Relaxed point defects in Co4Ni3 (P63/m)

Each is one defect in a periodic cell, named by the atoms that it adds and removes. Nearby atoms may have rearranged, and its site needn't be the most stable one. Unless it was free, the lattice is the bulk crystal's, which may come from another functional.

One interstitial Cl atom (ClCo48Ni36, net moment 112.9 μB), relaxed in r2SCAN with the lattice free:
85
Lattice="6.6293 -0.0052 8.0071 -3.3214 5.7285 8.0088 -3.316 -5.7297 8.0119" pbc="T T T"
Ni -0.485 -1.364 2.999
Ni 1.763 -0.148 2.962
Co -0.959 -2.733 5.01
Ni 0.937 -1.126 5.048
Ni -1.433 -0.314 5.047
Co 2.882 0.526 5.052
Co -1.926 2.199 5.058
Ni 0.457 1.339 5.26
Co -2.355 -2.985 7.013
Co 1.899 -2.21 7.003
Ni -0.455 -1.343 7.017
Co 3.784 -0.562 7.009
Co -2.861 -0.534 7
Co -1.404 3.531 7.01
Ni 1.443 0.241 7.073
Ni -0.992 1.051 7.078
Co 0.952 2.764 7.062
Ni -2.84 -4.35 8.941
Co -0.855 -2.745 8.94
Co -3.378 -1.871 8.934
Co 3.318 -1.936 8.988
Ni 0.989 -1.083 9.018
Ni 5.21 -0.327 8.96
Co 2.886 0.567 9.036
Ni 0.454 1.348 9.022
Co -1.917 2.156 9.006
Co -0.027 3.835 9.035
Ni -2.402 4.597 8.958
Ni -1.424 -0.341 9.062
Co -2.164 -2.428 10.849
Co 0.027 -3.873 10.999
Co 1.877 -2.253 11.013
Ni -0.283 -1.301 11.038
Co 3.637 -0.691 11.015
Co -2.938 -0.353 11.036
Ni 1.427 0.306 11.013
Ni -0.94 1.041 11.013
Ni 5.14 0.969 10.973
Co -3.354 1.961 11.01
Co 3.154 1.992 11.021
Co 0.916 2.733 11.008
Co -1.425 3.358 11.017
Cl -2.843 -4.336 11.182
Co 1.412 -3.559 13.02
Co -0.921 -2.73 13.024
Co -3.331 -1.895 13.024
Co 3.313 -1.941 13.032
Ni 0.984 -1.067 13.027
Ni -1.41 -0.305 12.993
Co -3.804 0.551 13.04
Co 2.864 0.559 13.001
Ni 0.457 1.352 13.009
Co -1.909 2.151 13.019
Co 2.337 3.009 13.031
Co -0.017 3.82 12.999
Ni 2.362 -4.657 15.017
Co -0.019 -3.821 15.021
Co 1.883 -2.199 14.992
Ni -0.458 -1.357 14.998
Co -2.845 -0.55 15
Ni -5.227 0.263 15.018
Ni 1.412 0.28 15.002
Ni -0.942 1.063 14.997
Co -3.307 1.908 14.987
Co 3.297 1.914 15.011
Co 0.94 2.731 14.995
Ni 2.848 4.365 14.998
Co 1.387 -3.512 16.966
Co -0.972 -2.717 17.01
Ni 0.932 -1.07 16.999
Ni -1.395 -0.277 16.994
Co -3.741 0.538 16.956
Co 2.825 0.553 16.999
Ni 0.461 1.351 16.999
Co -1.878 2.17 17.003
Co 2.345 2.99 17.008
Co 1.858 -2.171 19.012
Ni -0.43 -1.337 19.02
Co -2.677 -0.593 19.023
Ni 1.38 0.285 19.017
Ni -0.927 1.083 19.015
Co 0.953 2.712 19.02
Ni 0.947 -1.091 21.023
Ni -1.396 -0.277 21.034
Ni 0.456 1.349 21.033
